Relaxed structures: amorphous Si56Al32Zr12 oxide

A learned potential made each cell by melting and quenching, and DFT then relaxed it at 0 K.

A cell of the glass, with its volume free (Al12O66Si20Zr4), relaxed in r2SCAN+rVV10:
102
Lattice="11.1643 0 0 0 11.1643 0 0 0 11.1643" pbc="T T T"
O 10.853 6.426 0.002
O 0.179 1.667 0.136
O 8.077 5.179 0.126
O 6.906 8.137 0.175
O 8.679 2.68 0.327
O 4.193 6.928 0.416
O 1.066 8.649 0.44
O 9.497 8.421 0.642
Zr 7.074 10.175 0.601
Si 10.95 7.808 0.901
Si 1.92 9.862 1.109
O 2.267 2.263 1.423
O 6.164 0.528 1.465
Al 5.517 3.574 1.504
O 4.023 4.475 1.606
Si 3.881 6.093 1.716
Al 0.767 1.369 1.814
O 0.89 10.838 1.866
O 2.388 6.515 2.143
O 3.001 9.431 2.209
O 6.795 4.257 2.384
O 0.46 4.787 2.44
O 7.316 9.442 2.37
O 0.01 7.422 2.495
O 4.87 2.323 2.668
O 10.813 2.293 2.713
O 7.843 6.707 2.721
Al 3.14 2.836 2.894
Si 1.021 6.223 2.852
O 4.868 6.615 2.907
Si 5.74 0.92 2.972
Si 10.634 3.768 3.23
Si 7.772 5.148 3.222
O 9.257 4.547 3.269
Si 7.647 8.212 3.333
Al 3.529 9.983 3.744
O 4.845 11.028 3.75
O 7.03 1.218 3.884
O 2.771 4.218 3.926
O 2.485 1.591 4.022
O 9.04 8.627 4.014
Si 4.963 7.388 4.304
O 6.379 8.155 4.374
O 1.27 6.267 4.546
O 3.685 8.371 4.556
O 9.251 2.195 4.784
O 0.255 3.83 4.768
O 7.262 5.101 4.786
Si 1.705 4.655 5.012
O 2.287 10.406 5.008
Si 8.064 1.2 5.119
Si 2.016 0.867 5.383
Zr 1.569 8.429 5.419
Si 9.35 9.389 5.395
O 8.706 10.88 5.43
O 4.954 6.27 5.48
O 10.958 9.215 5.605
O 0.504 1.151 5.784
Al 10.603 2.499 5.798
Si 6.038 5.098 5.778
O 5.121 3.801 6.112
O 7.292 1.757 6.467
O 2.218 4.526 6.516
O 8.609 8.466 6.482
O 2.877 1.243 6.74
O 10.079 3.432 7.074
O 2.145 7.936 7.1
Al 3.777 4.28 7.217
O 6.585 5.324 7.334
O 6.257 7.934 7.599
Si 7.817 8.48 7.864
Zr 6.419 2.67 7.951
O 4.133 5.97 8.008
O 4.249 2.816 8.229
Si 5.766 6.482 8.162
Si 3.214 1.466 8.319
Al 2.754 7.164 8.547
O 7.834 9.951 8.484
Al 9.629 3.333 8.665
O 3.899 0.051 8.792
O 8.56 7.427 8.846
Al 8.174 0.334 9.107
O 6.643 1.177 9.076
O 9.511 1.55 9.09
O 7.874 3.657 9.123
O 1.456 6.303 9.222
O 2.134 1.959 9.376
O 3.7 8.453 9.37
O 10.525 4.481 9.568
O 6.033 6.496 9.718
Si 3.828 10.039 9.907
Si 0.557 5.364 10.174
Al 5.281 7.839 10.645
Zr 8.432 6.994 10.748
O 5.244 9.739 10.671
Si 7.657 3.704 10.815
O 8.629 11.147 10.849
Al 9.682 1.439 10.884
Al 1.648 2.65 10.903
O 1.55 4.36 10.934
O 6.095 3.364 11.048
O 2.686 10.48 10.96

A cell of the glass, with its volume free (Al10O63Si19Zr5), relaxed in r2SCAN+rVV10:
97
Lattice="10.9591 0 0 0 10.9591 0 0 0 10.9591" pbc="T T T"
O 3.029 1.608 0.112
Al 9.824 2.494 0.054
O 7.945 2.725 0.399
O 0.333 9.067 0.394
O 10.424 0.99 0.46
O 8.374 10.184 0.783
O 6.725 8.07 0.897
Zr 6.478 10.248 0.92
Al 10.095 10.349 0.901
O 10.512 3.711 1.225
Si 1.109 4.344 1.173
Si 2.58 1.692 1.613
O 7.574 5.741 1.77
O 0.791 5.718 1.937
Al 6.947 2.927 2.029
O 2.269 3.356 2.004
O 5.45 3.766 2.061
Si 6.607 6.98 2.097
O 9.738 7.269 2.071
Zr 0.622 7.943 2.059
O 5.017 6.667 2.171
O 1.426 0.906 2.321
Zr 9.497 5.351 2.29
O 5.108 10.15 2.449
O 6.572 1.255 2.52
O 2.581 7.749 2.499
O 3.927 1.644 2.58
O 10.626 10.021 2.612
Al 3.946 3.605 2.797
Si 5.183 0.629 3.132
O 8.016 3.683 3.23
Si 3.805 6.985 3.161
Si 0.42 0.264 3.439
O 3.388 5.322 3.521
O 6.92 7.696 3.531
O 10.488 1.319 4.233
O 10.112 5.516 4.157
O 0.45 7.929 4.386
O 1.468 10.401 4.398
O 3.727 3.209 4.622
O 4.226 7.55 4.595
O 5.073 0.709 4.729
Si 7.71 4.023 4.807
Si 10.308 6.844 5.027
Si 7.378 7.215 4.994
Si 3.269 4.72 5.059
O 7.242 5.584 5.087
O 8.925 7.629 5.1
O 6.294 3.339 5.413
Si 1.048 9.198 5.369
Al 4.903 2.149 5.589
O 8.94 3.54 5.638
O 1.791 4.879 5.629
Al 9.775 1.999 5.712
O 4.357 5.365 6.068
O 2.299 8.628 6.161
O 6.587 7.915 6.261
O 10.806 9.699 6.301
O 8.488 1.003 6.368
O 10.911 6.489 6.492
Zr 3.885 7.592 6.574
Al 5.545 4.26 6.802
O 0.029 2.434 6.863
Si 1.221 5.638 6.961
O 4.624 2.761 7.197
O 8.906 8.395 7.501
Si 7.318 8.594 7.638
O 2.458 6.42 7.679
Si 8.182 0.446 7.821
Si 10.171 9.362 7.774
O 7.049 10.208 7.751
O 4.459 8.789 7.985
O 6.173 5.074 8.141
O 0.909 4.625 8.195
Si 0.413 2.965 8.297
O 9.549 10.73 8.436
O 1.837 2.259 8.637
O 0.289 8.63 8.638
O 4.317 0.408 8.686
O 7.671 1.641 8.849
O 6.89 7.748 8.894
Zr 3.65 2.18 9.216
O 3.74 4.505 9.189
Si 4.114 9.847 9.194
O 10.242 2.991 9.422
Si 5.322 4.838 9.492
Al 2.213 5.484 9.483
O 2.658 9.667 9.785
O 5.755 3.281 9.946
Al 1.361 8.555 9.958
Si 6.901 2.111 10.176
O 1.882 6.952 10.32
Al 5.962 7.7 10.3
O 5.208 9.339 10.351
O 5.388 6.075 10.475
O 1.67 4.307 10.677
O 6.045 0.937 10.813

A cell of the glass, with its volume free (Al12O66Si20Zr4), relaxed in r2SCAN+rVV10:
102
Lattice="11.1019 0 0 0 11.1019 0 0 0 11.1019" pbc="T T T"
Zr 4.214 8.632 0.046
Si 10.201 2.215 0.083
O 6 3.762 0.059
Si 0.95 8.537 0.082
O 3.72 6.567 0.31
Si 4.788 2.773 0.443
O 2.393 9.247 0.365
Al 1.904 3.106 0.548
O 6.284 8.249 0.514
O 10.834 9.444 0.591
Al 10.959 5.366 0.688
Si 9.521 10.36 0.732
O 9.971 0.813 0.817
Si 7.109 4.708 0.877
O 0.984 7.121 0.933
O 10.26 3.509 1.027
O 1.494 4.699 1.134
Al 2.416 6.167 1.471
O 2.25 1.814 1.588
O 7.953 3.593 1.678
O 6.393 5.87 1.726
O 4.699 2.471 2.019
O 9.891 5.613 2.045
Al 6.138 7.553 2.099
O 8.805 10.018 2.133
O 4.546 8.553 2.318
O 3.879 0.015 2.648
Si 9.269 4.176 2.55
Si 3.43 1.591 2.653
O 3.32 6.007 2.909
O 7.071 8.423 3.347
Si 3.994 9.709 3.416
Si 8.517 9.244 3.48
O 10.151 3.208 3.592
O 8.153 4.805 3.671
O 9.617 8.063 3.756
O 2.525 9.282 4.025
O 3.058 2.155 4.079
O 5.677 6.11 4.211
Si 4.001 5.977 4.333
Si 7.085 5.335 4.664
O 5.053 9.765 4.654
O 8.481 10.247 4.739
O 1.409 6.928 4.863
Si 9.441 7.031 4.976
Si 10.708 2.986 5.098
O 10.217 5.664 5.08
O 3.892 7.45 5.09
O 7.803 6.762 5.21
Si 2.38 8.16 5.205
O 0.152 1.453 5.327
O 3.54 4.83 5.287
Al 2.845 3.257 5.36
O 1.054 3.873 5.358
Zr 6.035 8.212 5.38
Al 0.716 5.609 5.75
O 6.893 4.379 5.908
O 9.645 3.362 6.248
O 9.721 7.801 6.388
O 11 10.168 6.424
Si 0.67 0.515 6.566
O 2.286 0.371 6.681
O 2.052 8.649 6.694
O 7.348 8.949 6.736
Zr 8.92 10.327 6.703
O 3.603 2.603 6.753
Al 8.335 4.27 6.868
O 5.543 7.098 6.996
O 8.397 0.961 7.518
O 0.613 6.245 7.469
Si 3.305 1.302 7.614
Al 8.324 7.701 7.717
Zr 0.316 8.384 7.684
O 8.232 5.858 7.866
O 0.071 1.06 7.955
O 4.663 0.525 8.135
O 0.688 3.809 8.198
O 9.416 9.037 8.323
O 7.668 3.455 8.355
Si 5.523 7.191 8.566
Si 8.106 1.905 8.789
Al 0.929 2.247 8.847
Si 0.93 5.266 8.815
O 2.551 1.703 8.968
O 6.997 7.863 9.056
Al 7.302 5.035 9.189
O 2.489 5.481 9.162
O 5.517 5.628 9.222
O 4.314 7.946 9.268
O 6.857 1.241 9.534
Si 5.405 0.56 9.572
O 0.839 8.341 9.57
O 9.296 2.203 9.841
O 11.016 5.54 10.04
Al 3.882 5.33 10.125
O 5.579 10.137 10.133
Al 7.071 9.134 10.353
O 0.648 2.37 10.591
O 4.67 1.387 10.743
O 7.948 5.315 10.734
O 8.444 10.069 10.687
O 3.528 3.712 10.975

A cell of the glass, with its volume free (Al12O66Si20Zr4), relaxed in r2SCAN+rVV10:
102
Lattice="11.2957 0 0 0 11.2957 0 0 0 11.2957" pbc="T T T"
Al 3.274 3.157 0.106
O 4.164 1.728 0.297
O 10.767 3.127 0.783
O 3.911 8.885 0.914
O 8.981 9.053 0.952
Al 0.438 7.139 1.137
O 0.411 8.918 1.105
O 5.987 0.048 1.205
O 6.607 4.965 1.386
O 2.869 4.022 1.535
O 2.361 6.8 1.544
O 0.545 5.34 1.848
Si 10.307 9.082 1.899
Si 10.704 4.084 2.033
Si 3.642 7.794 2.02
O 8.692 1.839 2.102
O 9.23 4.78 2.221
Si 2.184 5.243 2.229
O 4.916 6.816 2.25
O 10.374 7.483 2.457
Si 6.319 6.101 2.584
Si 5.844 0.484 2.774
O 5.862 2.118 2.849
Zr 7.513 3.221 2.805
O 7.607 7.016 2.805
O 10.044 10.272 2.93
Al 9.195 6.369 3.138
O 3.222 8.583 3.325
O 11.185 3.501 3.441
O 4.547 11.01 3.402
Zr 9.378 0.74 3.615
O 7.123 0.087 3.76
O 6.285 5.025 3.804
O 2.543 5.416 3.751
Si 3.524 9.965 4.129
O 2.086 10.677 4.261
O 11.219 1.027 4.359
O 8.434 2.668 4.515
O 9.869 5.785 4.636
Si 0.93 0.046 5.159
Zr 11.049 4.388 5.219
Al 2.75 4.718 5.313
O 1.929 3.158 5.399
Al 5.883 5.483 5.485
O 5.805 7.222 5.531
O 4.158 9.422 5.498
Al 7.037 0.095 5.573
O 8.848 0.077 5.662
O 11.255 10.222 5.846
O 4.401 4.552 5.863
O 1.305 5.472 6.103
Si 5.476 8.701 6.149
O 6.617 9.821 6.09
O 6.678 1.688 6.278
Al 8.065 2.919 6.286
O 6.84 4.228 6.286
O 1.655 0.77 6.411
O 4.085 1.924 6.416
Si 2.514 2.119 6.52
Al 5.401 3.041 6.64
O 9.83 3.575 6.598
Si 9.906 10.613 6.64
O 9.348 9.192 7.21
O 2.57 7.524 7.52
Al 1.299 6.38 7.617
O 11.094 7.196 7.738
O 5.111 8.445 7.714
O 10.192 0.316 7.905
O 2.23 2.779 7.982
O 8.224 2.649 8.204
O 4.445 5.943 8.242
Si 3.942 7.508 8.31
Si 10.276 8.404 8.286
Al 9.674 3.609 8.359
O 5.6 3.492 8.493
O 1.392 5.142 8.862
Si 1.405 3.58 9.071
O 9.519 5.139 9.088
O 11.115 2.985 9.15
O 11.038 9.527 9.19
Si 4.954 4.826 9.269
Al 6.946 2.582 9.406
O 9.178 7.721 9.376
Si 10.26 10.964 9.415
O 3.734 8.049 9.824
O 8.712 10.598 9.81
O 6.299 1.157 10.075
O 6.109 5.606 10.111
Si 9.65 6.284 10.158
O 3.845 4.3 10.258
O 4.446 10.657 10.421
O 10.945 0.583 10.52
O 1.719 2.856 10.549
Zr 8.008 8.987 10.629
O 7.584 3.558 10.741
Si 4.55 9.087 10.748
Al 0.052 2.208 10.785
O 6.112 8.666 10.792
O 10.987 6.55 10.962
Si 5.221 0.621 11.133
Si 7.204 5.053 11.146
O 8.362 6.207 11.183

A cell of the glass, with its volume free (Al10O63Si20Zr4), relaxed in r2SCAN+rVV10:
97
Lattice="10.8636 0 0 0 10.8636 0 0 0 10.8636" pbc="T T T"
O 4.074 4.491 0.028
O 9.825 3.624 0.071
O 2.274 6.477 0.174
O 8.633 1.504 0.722
Al 10.389 1.964 0.872
O 7.399 4.144 0.955
Si 5.51 7.611 0.992
Si 8.489 8.233 1.132
Si 7.916 0.067 1.155
Zr 5.416 4.211 1.404
O 6.897 8.319 1.404
O 5.357 2.233 1.548
O 4.319 8.63 1.466
O 9.041 9.742 1.549
Si 1.5 6.62 1.621
O 0.668 7.995 1.592
Al 0.749 9.721 1.614
O 8.996 6.86 1.695
O 0.486 5.397 1.939
Zr 9.417 4.948 2.047
O 5.462 6.294 1.99
O 0.197 0.593 2.052
O 10.34 2.875 2.414
O 7.028 0.377 2.471
O 2.802 6.487 2.632
Si 5.629 1.163 2.721
Si 3.799 9.489 2.727
O 4.429 0.084 2.787
O 2.179 9.619 2.822
Si 10.831 1.633 3.343
O 4.73 4.299 3.489
O 8.636 4.993 3.759
Zr 4.384 6.372 3.787
O 10.591 9.432 3.966
O 1.349 1.948 4.088
O 5.681 1.967 4.117
O 4.322 8.634 4.103
O 9.649 1.276 4.36
O 1.364 7.254 4.479
Al 1.348 8.991 4.458
O 1.576 4.539 4.722
Si 4.92 3.224 4.759
O 5.914 6.44 5.066
Si 1.892 3.007 5.196
O 9.174 7.377 5.197
O 3.476 2.785 5.317
Si 9.759 8.858 5.261
Al 9.015 5.593 5.354
Si 1.684 6.005 5.395
O 2.506 9.791 5.469
Si 4.001 9.328 5.648
Si 8.855 0.876 5.692
O 3.31 6.081 5.754
O 8.829 10.11 5.804
O 10 4.198 5.855
O 7.447 1.544 6.04
O 5.684 3.977 5.964
O 5.04 10.463 6.104
Si 6.309 5.46 6.282
O 0.204 8.8 6.302
O 1.159 2.725 6.606
O 7.837 5.422 6.613
O 0.877 6.239 6.792
Si 10.496 3.174 6.949
O 4.251 8.275 6.905
O 9.604 1.721 7.035
Al 3.827 6.601 7.398
Si 0.5 7.696 7.468
O 5.559 6.088 7.648
Al 7.74 1.737 7.774
Zr 5.44 9.924 7.996
O 9.905 7.534 8.161
O 7.123 0.175 8.277
O 10.399 3.807 8.421
O 1.743 8.097 8.392
O 1.306 10.823 8.374
O 6.905 8.548 8.523
O 3.151 5.699 8.671
Al 6.476 6.877 8.978
O 7.585 2.814 9.069
Al 2.239 9.583 9.182
O 3.946 9.884 9.221
Al 8.039 9.813 9.315
O 9.626 10.515 9.258
O 7.926 6.028 9.365
Si 9.281 6.855 9.478
Si 0.257 0.144 9.562
Si 10.859 4.354 9.841
O 1.554 4.156 10.131
O 10.447 5.915 10.079
Si 2.807 5.233 10.155
O 0.296 1.574 10.272
O 5.423 7.122 10.343
O 8.847 8.214 10.362
Al 8.105 3.031 10.652
O 1.098 9.972 10.689
O 7.156 10.392 10.738

A cell of the glass, with its volume free (Al12O66Si20Zr4), relaxed in r2SCAN+rVV10:
102
Lattice="11.1804 0 0 0 11.1804 0 0 0 11.1804" pbc="T T T"
O 10.463 3.327 0.069
O 2.582 4.604 0.095
Si 3.951 5.356 0.097
O 5.727 8.503 0.194
O 0.973 8.563 0.261
O 7.788 3.944 0.415
O 11.137 0.532 0.564
O 5.204 4.596 0.732
Si 6.349 3.42 0.787
Al 1.978 3.187 0.863
O 3.715 6.801 0.871
O 9.903 5.114 1.605
O 7.693 9.14 1.647
Si 10.362 3.49 1.661
Al 0.308 8.252 1.781
O 2.096 10.708 2.048
Si 0.577 11.178 1.951
Al 5.966 8.791 2.106
O 2.969 2.594 2.206
O 0.754 3.543 2.16
O 9.931 7.525 2.247
O 4.143 9.1 2.219
O 6.22 2.779 2.279
O 10.805 9.85 2.294
O 4.945 0.554 2.386
Al 3.723 7.446 2.519
O 9.434 2.61 2.592
Al 4.576 2.28 2.676
O 5.587 7.162 2.734
O 1.613 7.463 2.741
Si 9.42 6.08 2.828
Al 9.051 9.449 2.798
Al 3.636 10.652 2.784
O 7.825 5.891 2.955
O 0.439 1.142 3.083
O 8.58 0.009 3.174
Zr 6.752 0.757 3.653
Al 1.559 2.749 3.679
O 6.162 9.728 3.682
Si 6.456 6.208 3.778
O 5.329 5.056 4.07
Zr 9.929 1.298 4.208
O 10.188 5.585 4.19
O 2.506 4.166 4.327
O 3.405 7.299 4.29
O 4.878 2.084 4.404
Si 1.742 7.577 4.384
O 9.344 8.801 4.395
O 11.023 3.062 4.744
O 3.957 10.743 4.725
O 2.311 1.552 4.775
O 7.997 1.951 4.824
O 0.891 8.85 4.819
O 6.882 6.908 5.131
Zr 3.703 5.332 5.19
Si 5.467 9.977 5.17
Si 3.772 1.236 5.27
Si 10.251 4.391 5.317
Si 10.524 9.313 5.352
O 10.505 10.925 5.363
O 6.342 0.103 5.529
O 1.555 6.392 5.467
O 8.747 4.111 5.859
O 5.271 8.82 6.209
Si 8.003 2.717 6.271
O 11.108 4.807 6.63
Al 6.122 7.328 6.621
O 4.128 1.524 6.809
O 6.517 2.892 6.83
O 10.395 8.507 6.752
Si 1.232 5.668 6.911
O 4.874 6.069 6.901
O 9.011 1.837 7.211
O 2.64 4.945 7.247
Si 5.274 2.268 7.716
O 0.965 6.797 7.992
O 7.134 7.425 7.991
Si 10.92 7.87 8.128
Al 4.162 5.176 8.23
O 4.67 3.558 8.466
O 5.852 1.1 8.666
Si 9.412 2.095 8.797
O 9.723 6.995 8.789
O 9.327 3.724 8.896
O 0.398 9.015 8.996
O 10.816 1.375 9.184
Si 8.168 7.439 9.201
O 8.233 1.505 9.728
O 4.293 6.095 9.803
O 3.036 8.679 9.844
O 8.294 8.891 9.874
O 1.642 10.883 10.023
Si 6.689 1.148 10.057
Si 1.552 9.275 10.107
O 7.846 6.304 10.304
Si 0.719 0.996 10.356
Zr 9.159 4.788 10.529
Al 4.284 7.849 10.638
O 1.747 2.148 10.72
O 5.918 2.31 10.894
O 6.669 11.013 10.932
Al 7.242 9.423 11.093
